Relaxed point defects in ZnMoO4 (P-1)

Each is one defect in a periodic cell, named by the atoms that it adds and removes. Nearby atoms may have rearranged, and its site needn't be the most stable one. Unless it was free, the lattice is the bulk crystal's, which may come from another functional.

C in place of one O atom (CMo12O47Zn12, charge -2), loosely relaxed in r2SCAN:
72
Lattice="-5.1471 -8.2396 -0.0003 -4.1528 1.6767 -9.1001 8.7619 -8.0463 -0.0199" pbc="T T T"
O -6.979 -4.122 -8.661
O -7.009 -7.442 -8.565
O -0.105 -10.138 -8.446
O 0.034 -7.307 -8.439
O 0.047 -4.243 -8.351
O -1.717 -2.032 -8.399
Zn -4.96 -4.197 -8.303
Zn 2.071 -4.049 -8.306
O -1.153 -12.585 -7.942
O -2.832 -4.54 -7.86
Mo 0.404 -11.66 -7.725
Mo -1.379 -3.523 -7.604
Mo -6.577 -6.832 -6.957
O -5.089 -5.685 -6.972
O -3.319 -10.745 -6.926
Mo 0.415 -6.693 -6.866
O 1.928 -5.728 -6.885
O -4.929 -2.731 -6.853
O 3.672 -7.955 -6.601
Zn 3.953 -5.958 -6.553
O -3.032 -7.921 -6.461
Zn -3.22 -5.992 -6.5
C 0.75 -13.93 -6.336
O -1.04 -5.79 -6.243
O 0.866 -11.134 -6.082
O -6.152 -8.187 -5.857
O -1.125 -3.134 -5.863
O 0.671 -8.046 -5.813
Mo -3.037 -9.519 -5.713
Mo 3.905 -9.458 -5.735
O -1.476 -9.761 -4.973
O -3.299 -1.4 -4.915
Zn 0.543 -9.786 -4.73
O -3.196 -5.095 -4.681
Zn -1.282 -1.498 -4.724
Zn 0.832 -13.121 -4.56
O 3.598 -4.987 -4.608
O -4.27 -9.62 -4.395
O 2.65 -9.558 -4.421
Zn -1.125 -4.808 -4.437
O 0.84 -4.906 -4.12
O 2.797 -12.938 -3.959
O 0.513 -11.54 -3.311
O -1.28 -6.508 -3.253
Mo -4.383 -5.17 -3.305
Mo 2.397 -5.088 -3.331
O -1.32 -3.297 -3.152
O 5.652 -6.37 -3.117
O 0.496 -8.802 -2.944
O -1.301 -0.581 -2.878
Zn 2.602 -8.612 -2.652
Zn -4.362 -8.695 -2.602
O 2.469 -6.693 -2.551
O -4.365 -6.767 -2.544
Mo -0.922 -7.888 -2.259
O -2.388 -8.911 -2.222
O 4.542 -8.841 -2.15
Mo 6.007 -7.788 -2.194
O 4.71 -11.974 -2.144
O 2.64 -3.807 -2.149
Mo 0.875 -11.194 -1.59
O 2.363 -10.178 -1.395
Mo -0.933 -3.002 -1.438
O 0.53 -1.958 -1.319
O 1.211 -12.689 -0.789
Zn -2.575 -10.541 -0.777
O -0.494 -10.451 -0.793
Zn 4.374 -10.466 -0.757
O -0.504 -7.321 -0.688
O -0.499 -4.5 -0.674
O 6.456 -10.325 -0.643
O 6.396 -7.27 -0.601

C in place of one O atom (CMo12O47Zn12), loosely relaxed in r2SCAN:
72
Lattice="-5.1471 -8.2396 -0.0003 -4.1528 1.6767 -9.1001 8.7619 -8.0463 -0.0199" pbc="T T T"
O -0.179 -7.267 -8.603
O -1.425 -2.21 -8.625
O 0.03 -10.166 -8.396
O -6.925 -7.566 -8.415
O -7.016 -4.358 -8.431
Zn -4.963 -4.125 -8.285
Zn 2.12 -4.015 -8.278
O 0.154 -4.563 -8.115
O -1.11 -12.761 -7.808
O -2.92 -4.384 -7.803
Mo 0.361 -11.7 -7.648
Mo -1.317 -3.597 -7.598
Mo 0.163 -6.546 -7.062
O -3.185 -7.888 -6.894
Mo -6.555 -6.892 -6.868
O -5.147 -5.775 -6.912
O -3.018 -10.853 -6.835
O 1.865 -6.165 -6.765
O -5.077 -2.754 -6.804
O 4.001 -7.986 -6.607
Zn 3.824 -6.052 -6.512
Zn -3.229 -5.955 -6.463
O 0.745 -14.1 -6.229
O -1.248 -5.593 -6.235
O -0.235 -7.993 -5.999
O -1.075 -2.964 -5.971
O 0.755 -11.434 -5.928
Mo -2.881 -9.316 -5.928
O -6.18 -8.193 -5.788
Mo 3.924 -9.489 -5.696
C -1.006 -8.95 -5.47
O -3.32 -1.616 -4.836
O 3.763 -5.063 -4.732
O -3.269 -5.127 -4.61
Zn -1.158 -1.569 -4.621
Zn 0.423 -9.997 -4.529
O -4.031 -9.448 -4.464
O 2.526 -9.405 -4.515
Zn 0.709 -13.089 -4.436
Zn -1.13 -4.888 -4.373
O 0.908 -4.909 -4.25
O 2.694 -13.057 -4.076
Mo 2.459 -5.065 -3.469
Mo -4.503 -5.188 -3.298
O 0.464 -11.501 -3.201
O 5.727 -6.453 -3.197
O -1.225 -3.295 -3.216
O -1.23 -6.459 -3.146
O -1.234 -0.625 -2.857
O 0.552 -8.749 -2.786
Zn -4.241 -8.677 -2.679
Zn 2.609 -8.558 -2.666
O 2.507 -6.606 -2.605
O -4.421 -6.747 -2.478
O 2.699 -3.747 -2.346
O 4.539 -11.946 -2.17
O 4.537 -8.781 -2.197
Mo 6.055 -7.82 -2.185
O -2.327 -8.89 -2.098
Mo -0.876 -7.838 -2.149
Mo 0.886 -11.137 -1.476
Mo -0.927 -2.905 -1.484
O 2.382 -10.157 -1.379
O 0.596 -1.956 -1.312
Zn -2.534 -10.584 -0.838
Zn 4.378 -10.459 -0.792
O 6.432 -10.164 -0.781
O 1.219 -12.649 -0.7
O -0.466 -10.386 -0.675
O -0.498 -7.252 -0.569
O 6.403 -7.209 -0.606
O -0.654 -4.392 -0.644

C in place of one O atom (CMo12O47Zn12, charge +2), loosely relaxed in r2SCAN:
72
Lattice="-5.1471 -8.2396 -0.0003 -4.1528 1.6767 -9.1001 8.7619 -8.0463 -0.0199" pbc="T T T"
O -7.05 -7.491 -8.726
O -0.018 -7.417 -8.456
O 0.02 -4.194 -8.494
O -0.054 -10.191 -8.429
O -6.972 -4.4 -8.379
O -1.796 -2.001 -8.412
Zn 2.031 -4.101 -8.341
Zn -4.557 -3.939 -8.268
Mo -6.337 -6.209 -7.821
O -2.764 -4.609 -7.84
O -1.066 -12.733 -7.695
Mo -1.343 -3.498 -7.669
Mo 0.346 -11.64 -7.61
O -3.227 -10.909 -6.898
Mo 0.388 -6.888 -6.87
O -4.888 -5.848 -6.881
O 1.774 -5.758 -6.945
O -5.031 -2.62 -6.884
O -3.016 -8.073 -6.682
O 3.932 -7.805 -6.476
Zn -3.008 -6.132 -6.455
Zn 3.633 -5.933 -6.407
C 1.104 -14.211 -6.064
O -6.983 -7.186 -6.081
O -1.023 -6.024 -6.127
O 0.725 -11.311 -5.925
O 0.806 -8.267 -5.895
O -1.008 -3.227 -5.934
Mo -3.041 -9.582 -5.782
Mo 3.987 -9.398 -5.708
O -3.178 -1.504 -4.999
O -1.518 -9.737 -4.943
O -3.163 -5.151 -4.663
O 3.752 -5.021 -4.682
Zn 0.498 -9.779 -4.598
O -4.432 -9.488 -4.584
Zn -1.271 -1.821 -4.563
O 2.758 -9.488 -4.397
Zn -1.081 -4.932 -4.41
Zn 0.708 -13.018 -4.344
O 2.746 -12.964 -4.162
O 0.918 -4.96 -4.154
Mo -4.46 -5.154 -3.387
Mo 2.475 -5.111 -3.388
O 0.527 -11.391 -3.224
O -1.306 -3.355 -3.198
O 5.647 -6.319 -3.076
O -1.253 -6.449 -3.017
O -1.338 -0.571 -2.946
O 0.478 -8.664 -2.816
Zn -4.415 -8.648 -2.732
Zn 2.639 -8.58 -2.603
O -4.453 -6.723 -2.573
O 2.545 -6.661 -2.561
O -2.416 -8.889 -2.353
O 4.569 -11.942 -2.221
Mo 6.048 -7.741 -2.17
O 2.718 -3.821 -2.242
O 4.596 -8.794 -2.119
Mo -0.993 -7.886 -2.115
Mo 0.864 -11.09 -1.475
Mo -0.895 -3.026 -1.482
O 0.541 -1.95 -1.435
O 2.354 -10.092 -1.321
Zn -2.607 -10.668 -0.888
Zn 4.395 -10.463 -0.845
O -0.55 -10.325 -0.755
O -0.399 -4.53 -0.755
O 1.203 -12.592 -0.695
O 6.49 -10.41 -0.662
O 6.532 -7.242 -0.588
O -0.927 -7.39 -0.365

C in place of one O atom (CMo12O47Zn12, charge +4), loosely relaxed in r2SCAN:
72
Lattice="-5.1471 -8.2396 -0.0003 -4.1528 1.6767 -9.1001 8.7619 -8.0463 -0.0199" pbc="T T T"
O -7.044 -7.287 -8.605
O -0.139 -7.29 -8.582
O -1.704 -2.062 -8.593
O -0.094 -4.421 -8.401
Zn 1.943 -4.179 -8.354
Zn -4.965 -4.176 -8.334
O 0.051 -10.11 -8.244
O -7.047 -4.311 -8.208
O -1.176 -12.584 -7.77
O -2.972 -4.473 -7.813
Mo -1.446 -3.523 -7.69
Mo 0.316 -11.632 -7.488
O -3.641 -10.689 -7.032
Mo -6.66 -6.81 -6.995
Mo 0.26 -6.652 -7.03
O 1.816 -5.733 -6.99
O -5.168 -5.818 -6.949
O -5.128 -2.689 -6.872
O -3.07 -7.909 -6.655
O 3.985 -7.901 -6.676
Zn 3.759 -6.01 -6.628
Zn -3.236 -5.959 -6.485
O 0.676 -13.971 -6.201
O -1.139 -5.807 -6.232
O -6.333 -8.224 -6.067
O 0.561 -8.042 -6.036
O -1.113 -3.148 -5.975
Mo -3.271 -9.458 -5.898
Mo 3.976 -9.43 -5.8
O 0.432 -11.321 -5.629
O -1.691 -9.992 -5.033
O -3.273 -1.617 -4.966
Zn 0.799 -9.529 -4.907
O 3.363 -4.798 -4.865
Zn -1.312 -1.62 -4.739
O -4.409 -9.443 -4.551
O -3.262 -5.2 -4.603
O 2.703 -9.351 -4.477
Zn -1.282 -4.852 -4.478
Zn 1.111 -13.357 -4.417
Mo -1.359 -11.592 -4.06
O 2.775 -12.644 -3.898
O -0.86 -6.498 -3.395
O 5.566 -6.549 -3.314
O -1.136 -3.377 -3.254
Mo -4.434 -5.105 -3.222
O 0.22 -11.933 -3.091
O 0.372 -9.137 -2.986
O -1.297 -0.634 -2.965
O 2.725 -3.195 -2.744
Zn 2.667 -8.772 -2.619
Zn -4.437 -8.614 -2.592
O -4.599 -6.691 -2.505
O -2.453 -8.671 -2.32
Mo -0.868 -7.884 -2.337
Mo 6.017 -7.875 -2.26
O 4.565 -8.929 -2.166
C 2.309 -6.826 -2.135
O 4.805 -12.01 -2.019
O 2.181 -5.742 -1.856
Mo -0.884 -3.005 -1.507
Mo 0.824 -11.191 -1.415
O 2.326 -10.242 -1.362
O 0.602 -1.975 -1.384
Zn -2.658 -10.472 -0.764
O 6.528 -10.214 -0.783
O -0.465 -7.336 -0.753
O -0.551 -10.456 -0.665
Zn 4.505 -10.498 -0.713
O 6.424 -7.208 -0.726
O -0.598 -4.486 -0.669
O 1.223 -12.612 -0.563

C in place of one O atom (CMo12O47Zn12, charge +1, atomic moments summing to 0.7 μB), loosely relaxed in r2SCAN:
72
Lattice="-5.1471 -8.2396 -0.0003 -4.1528 1.6767 -9.1001 8.7619 -8.0463 -0.0199" pbc="T T T"
O -7.022 -7.519 -8.732
O 0.054 -10.147 -8.477
O -1.761 -2.062 -8.474
O 0.068 -7.385 -8.424
O 0.056 -4.249 -8.428
O -6.983 -4.46 -8.324
Zn 2.065 -4.115 -8.296
Zn -4.624 -4.02 -8.301
O -2.79 -4.612 -7.844
O -1.104 -12.614 -7.735
Mo -6.439 -6.276 -7.679
Mo -1.342 -3.53 -7.664
Mo 0.351 -11.606 -7.622
O -3.27 -10.859 -6.903
O 1.932 -5.809 -6.902
Mo 0.453 -6.818 -6.843
O -4.931 -5.912 -6.825
O -5.059 -2.783 -6.83
O -2.933 -8.043 -6.628
O 3.741 -7.993 -6.542
Zn -3.017 -6.107 -6.462
Zn 3.9 -6.03 -6.448
C 0.849 -14.242 -6.172
O -0.979 -5.893 -6.19
O -7.151 -7.262 -6.082
O 0.703 -11.262 -5.933
O -1.049 -3.155 -5.945
Mo -3.041 -9.567 -5.758
O 0.718 -8.189 -5.806
Mo 3.911 -9.514 -5.696
O -3.247 -1.515 -4.972
O -1.54 -9.798 -4.899
O -3.128 -5.165 -4.656
O 3.719 -5.011 -4.692
Zn 0.479 -9.778 -4.571
O -4.445 -9.453 -4.583
Zn -1.321 -1.764 -4.577
Zn 0.779 -13.033 -4.451
O 2.677 -9.56 -4.372
Zn -1.076 -4.92 -4.403
O 0.904 -4.935 -4.19
O 2.801 -12.945 -4.112
Mo -4.41 -5.154 -3.359
Mo 2.465 -5.101 -3.42
O 0.555 -11.441 -3.229
O -1.3 -3.325 -3.209
O 5.657 -6.285 -3.085
O -1.237 -6.42 -2.972
O -1.337 -0.538 -2.962
O 0.466 -8.677 -2.783
Zn -4.412 -8.638 -2.726
Zn 2.622 -8.581 -2.614
O 2.526 -6.662 -2.594
O -4.419 -6.718 -2.526
O -2.412 -8.874 -2.33
O 2.709 -3.804 -2.273
O 4.64 -11.927 -2.215
Mo 6.041 -7.713 -2.188
O 4.582 -8.765 -2.135
Mo -0.989 -7.87 -2.078
Mo 0.9 -11.136 -1.487
Mo -0.897 -3.003 -1.489
O 0.549 -1.945 -1.443
O 2.377 -10.106 -1.324
Zn -2.574 -10.664 -0.903
O -0.513 -10.397 -0.751
Zn 4.411 -10.413 -0.847
O 1.258 -12.628 -0.695
O 6.503 -10.338 -0.691
O -0.449 -4.505 -0.727
O 6.524 -7.233 -0.603
O -0.895 -7.418 -0.335

C in place of one O atom (CMo12O47Zn12, charge +3, atomic moments summing to 0.9 μB), loosely relaxed in r2SCAN:
72
Lattice="-5.1471 -8.2396 -0.0003 -4.1528 1.6767 -9.1001 8.7619 -8.0463 -0.0199" pbc="T T T"
O -6.983 -7.316 -8.602
O -0.162 -7.27 -8.61
O -1.762 -2.019 -8.468
O 0.043 -10.131 -8.359
O -7.02 -4.351 -8.363
O -0.063 -4.298 -8.4
Zn -4.944 -4.186 -8.356
Zn 1.989 -4.148 -8.35
O -1.155 -12.639 -7.799
O -2.938 -4.512 -7.799
Mo 0.355 -11.661 -7.623
Mo -1.444 -3.513 -7.646
Mo -6.605 -6.864 -6.983
Mo 0.271 -6.715 -7.027
O 1.802 -5.775 -7.03
O -3.411 -10.752 -6.934
O -5.133 -5.841 -6.933
O -5.097 -2.721 -6.918
O 3.895 -7.927 -6.679
Zn 3.766 -6.017 -6.601
O -2.932 -7.966 -6.466
Zn -3.2 -6.017 -6.483
O 0.709 -14.066 -6.246
O -1.093 -5.813 -6.236
O -6.258 -8.284 -6.064
O 0.558 -8.128 -6.062
O -1.086 -3.173 -5.918
O 0.656 -11.388 -5.836
Mo 3.932 -9.465 -5.821
Mo -3.086 -9.545 -5.748
O -3.297 -1.591 -4.997
O -1.505 -10.068 -4.867
Zn 0.64 -9.647 -4.875
O 3.336 -5.018 -4.822
Zn -1.312 -1.606 -4.727
Zn 1.005 -13.102 -4.561
O -3.273 -5.158 -4.644
O -4.327 -9.55 -4.487
O 2.631 -9.465 -4.527
Zn -1.295 -4.784 -4.488
O 2.739 -12.668 -3.911
Mo -1.72 -11.805 -3.869
O -0.919 -6.388 -3.359
O 5.588 -6.356 -3.348
Mo -4.45 -5.078 -3.264
O 0.118 -11.664 -3.209
O -1.151 -3.304 -3.232
O 0.452 -8.918 -2.978
O -1.308 -0.518 -3.021
Zn 2.643 -8.797 -2.703
Zn -4.43 -8.579 -2.583
O -4.552 -6.654 -2.504
O 2.461 -3.419 -2.455
O -2.427 -8.674 -2.383
Mo -0.879 -7.808 -2.34
Mo 6.004 -7.731 -2.343
O 4.578 -8.82 -2.249
O 4.782 -11.941 -2.103
C 2.363 -6.899 -2.017
O 2.207 -5.881 -1.561
Mo 0.776 -11.164 -1.493
Mo -0.894 -2.962 -1.478
O 2.333 -10.278 -1.436
O 0.536 -1.86 -1.316
Zn 4.459 -10.447 -0.772
O 6.403 -7.154 -0.772
O 1.11 -12.619 -0.658
Zn -2.698 -10.505 -0.734
O -0.559 -10.388 -0.712
O 6.487 -10.249 -0.748
O -0.508 -7.291 -0.735
O -0.54 -4.446 -0.668
